Relaxed structures from a DFT study of La2O3 (P-3m1); A-type structure, in tension along [0001]

They can include metastable forms, forms that only their symmetry keeps from distorting, and reference structures, such as a clean host or a free molecule. Many lattices were held, and may come from another functional.

The crystal (La2O3), relaxed in r2SCAN with its tensile strain held at 1% and its other strains free:
{"group": "P-3m1", "cell": {"a": 3.923, "c": 6.186}, "sites": [["La", "2d", "1/3", "2/3", 0.2469], ["O", "1a", 0, 0, 0], ["O", "2d", "1/3", "2/3", 0.6452]]}

The crystal (La2O3), relaxed in r2SCAN with its tensile strain held at 2.5% and its other strains free:
{"group": "P-3m1", "cell": {"a": 3.909, "c": 6.278}, "sites": [["La", "2d", "1/3", "2/3", 0.2478], ["O", "1a", 0, 0, 0], ["O", "2d", "1/3", "2/3", 0.644]]}

The crystal (La2O3), relaxed in r2SCAN with its tensile strain held at 5% and its other strains free:
{"group": "P-3m1", "cell": {"a": 3.887, "c": 6.431}, "sites": [["La", "2d", "1/3", "2/3", 0.2487], ["O", "1a", 0, 0, 0], ["O", "2d", "1/3", "2/3", 0.6429]]}

The crystal (La2O3), relaxed in r2SCAN with its tensile strain held at 7.5% and its other strains free:
{"group": "P-3m1", "cell": {"a": 3.867, "c": 6.584}, "sites": [["La", "2d", "1/3", "2/3", 0.7492], ["O", "1b", 0, 0, 0.5], ["O", "2d", "1/3", "2/3", 0.1426]]}

The crystal (La2O3), relaxed in r2SCAN with its tensile strain held at 10% and its other strains free:
{"group": "P-3m1", "cell": {"a": 3.848, "c": 6.737}, "sites": [["La", "2d", "1/3", "2/3", 0.2485], ["O", "1a", 0, 0, 0], ["O", "2d", "1/3", "2/3", 0.6436]]}

The crystal (La2O3), relaxed in r2SCAN with its tensile strain held at 12.5% and its other strains free:
{"group": "P-3m1", "cell": {"a": 3.83, "c": 6.891}, "sites": [["La", "2d", "1/3", "2/3", 0.7467], ["O", "1b", 0, 0, 0.5], ["O", "2d", "1/3", "2/3", 0.1462]]}

The crystal (La2O3), relaxed in r2SCAN with its tensile strain held at 17.5% and its other strains free:
{"group": "P-3m1", "cell": {"a": 3.803, "c": 7.197}, "sites": [["La", "2d", "1/3", "2/3", 0.7373], ["O", "1b", 0, 0, 0.5], ["O", "2d", "1/3", "2/3", 0.1592]]}

The crystal (La2O3), relaxed in r2SCAN with its tensile strain held at 16.25% and its other strains free:
{"group": "P-3m1", "cell": {"a": 3.809, "c": 7.12}, "sites": [["La", "2d", "1/3", "2/3", 0.2405], ["O", "1a", 0, 0, 0], ["O", "2d", "1/3", "2/3", 0.6549]]}

The crystal (La2O3), relaxed in r2SCAN with its tensile strain held at 15% and its other strains free:
{"group": "P-3m1", "cell": {"a": 3.815, "c": 7.044}, "sites": [["La", "2d", "1/3", "2/3", 0.2429], ["O", "1a", 0, 0, 0], ["O", "2d", "1/3", "2/3", 0.6515]]}

The crystal (La2O3), relaxed in PBEsol with its tensile strain held at 1% and its other strains free:
{"group": "P-3m1", "cell": {"a": 3.895, "c": 6.099}, "sites": [["La", "2d", "1/3", "2/3", 0.7462], ["O", "1b", 0, 0, 0.5], ["O", "2d", "1/3", "2/3", 0.1451]]}

The crystal (La2O3), relaxed in PBEsol with its tensile strain held at 2.5% and its other strains free:
{"group": "P-3m1", "cell": {"a": 3.881, "c": 6.189}, "sites": [["La", "2d", "1/3", "2/3", 0.7472], ["O", "1b", 0, 0, 0.5], ["O", "2d", "1/3", "2/3", 0.1437]]}

The crystal (La2O3), relaxed in PBEsol with its tensile strain held at 5% and its other strains free:
{"group": "P-3m1", "cell": {"a": 3.859, "c": 6.34}, "sites": [["La", "2d", "1/3", "2/3", 0.2484], ["O", "1a", 0, 0, 0], ["O", "2d", "1/3", "2/3", 0.6421]]}

The crystal (La2O3), relaxed in PBEsol with its tensile strain held at 7.5% and its other strains free:
{"group": "P-3m1", "cell": {"a": 3.839, "c": 6.491}, "sites": [["La", "2d", "1/3", "2/3", 0.249], ["O", "1a", 0, 0, 0], ["O", "2d", "1/3", "2/3", 0.6416]]}

The crystal (La2O3), relaxed in PBEsol with its tensile strain held at 10% and its other strains free:
{"group": "P-3m1", "cell": {"a": 3.82, "c": 6.642}, "sites": [["La", "2d", "1/3", "2/3", 0.2489], ["O", "1a", 0, 0, 0], ["O", "2d", "1/3", "2/3", 0.6419]]}

The crystal (La2O3), relaxed in PBEsol with its tensile strain held at 12.5% and its other strains free:
{"group": "P-3m1", "cell": {"a": 3.803, "c": 6.793}, "sites": [["La", "2d", "1/3", "2/3", 0.7474], ["O", "1b", 0, 0, 0.5], ["O", "2d", "1/3", "2/3", 0.1442]]}

The crystal (La2O3), relaxed in PBEsol with its tensile strain held at 17.5% and its other strains free:
{"group": "P-3m1", "cell": {"a": 3.774, "c": 7.095}, "sites": [["La", "2d", "1/3", "2/3", 0.7381], ["O", "1b", 0, 0, 0.5], ["O", "2d", "1/3", "2/3", 0.1571]]}

The crystal (La2O3), relaxed in PBEsol with its tensile strain held at 16.25% and its other strains free:
{"group": "P-3m1", "cell": {"a": 3.78, "c": 7.019}, "sites": [["La", "2d", "1/3", "2/3", 0.2416], ["O", "1a", 0, 0, 0], ["O", "2d", "1/3", "2/3", 0.6523]]}

The crystal (La2O3), relaxed in PBEsol with its tensile strain held at 15% and its other strains free:
{"group": "P-3m1", "cell": {"a": 3.787, "c": 6.944}, "sites": [["La", "2d", "1/3", "2/3", 0.2439], ["O", "1a", 0, 0, 0], ["O", "2d", "1/3", "2/3", 0.6492]]}

The crystal (La2O3), relaxed in RPBE with its tensile strain held at 1% and its other strains free:
{"group": "P-3m1", "cell": {"a": 3.952, "c": 6.35}, "sites": [["La", "2d", "1/3", "2/3", 0.7492], ["O", "1b", 0, 0, 0.5], ["O", "2d", "1/3", "2/3", 0.1446]]}

The crystal (La2O3), relaxed in RPBE with its tensile strain held at 2.5% and its other strains free:
{"group": "P-3m1", "cell": {"a": 3.938, "c": 6.444}, "sites": [["La", "2d", "1/3", "2/3", 0.2497], ["O", "1a", 0, 0, 0], ["O", "2d", "1/3", "2/3", 0.6441]]}

The crystal (La2O3), relaxed in RPBE with its tensile strain held at 5% and its other strains free:
{"group": "P-3m1", "cell": {"a": 3.916, "c": 6.601}, "sites": [["La", "2d", "1/3", "2/3", 0.2497], ["O", "1a", 0, 0, 0], ["O", "2d", "1/3", "2/3", 0.6444]]}

The crystal (La2O3), relaxed in RPBE with its tensile strain held at 7.5% and its other strains free:
{"group": "P-3m1", "cell": {"a": 3.897, "c": 6.758}, "sites": [["La", "2d", "1/3", "2/3", 0.2486], ["O", "1a", 0, 0, 0], ["O", "2d", "1/3", "2/3", 0.6463]]}

The crystal (La2O3), relaxed in RPBE with its tensile strain held at 10% and its other strains free:
{"group": "P-3m1", "cell": {"a": 3.878, "c": 6.916}, "sites": [["La", "2d", "1/3", "2/3", 0.7457], ["O", "1b", 0, 0, 0.5], ["O", "2d", "1/3", "2/3", 0.1503]]}

The crystal (La2O3), relaxed in RPBE with its tensile strain held at 12.5% and its other strains free:
{"group": "P-3m1", "cell": {"a": 3.862, "c": 7.073}, "sites": [["La", "2d", "1/3", "2/3", 0.241], ["O", "1a", 0, 0, 0], ["O", "2d", "1/3", "2/3", 0.6567]]}

The crystal (La2O3), relaxed in RPBE with its tensile strain held at 15% and its other strains free:
{"group": "P-3m1", "cell": {"a": 3.851, "c": 7.23}, "sites": [["La", "2d", "1/3", "2/3", 0.7343], ["O", "1b", 0, 0, 0.5], ["O", "2d", "1/3", "2/3", 0.1657]]}

The crystal (La2O3), relaxed in RPBE with its tensile strain held at 11.25% and its other strains free:
{"group": "P-3m1", "cell": {"a": 3.87, "c": 6.994}, "sites": [["La", "2d", "1/3", "2/3", 0.2437], ["O", "1a", 0, 0, 0], ["O", "2d", "1/3", "2/3", 0.6531]]}
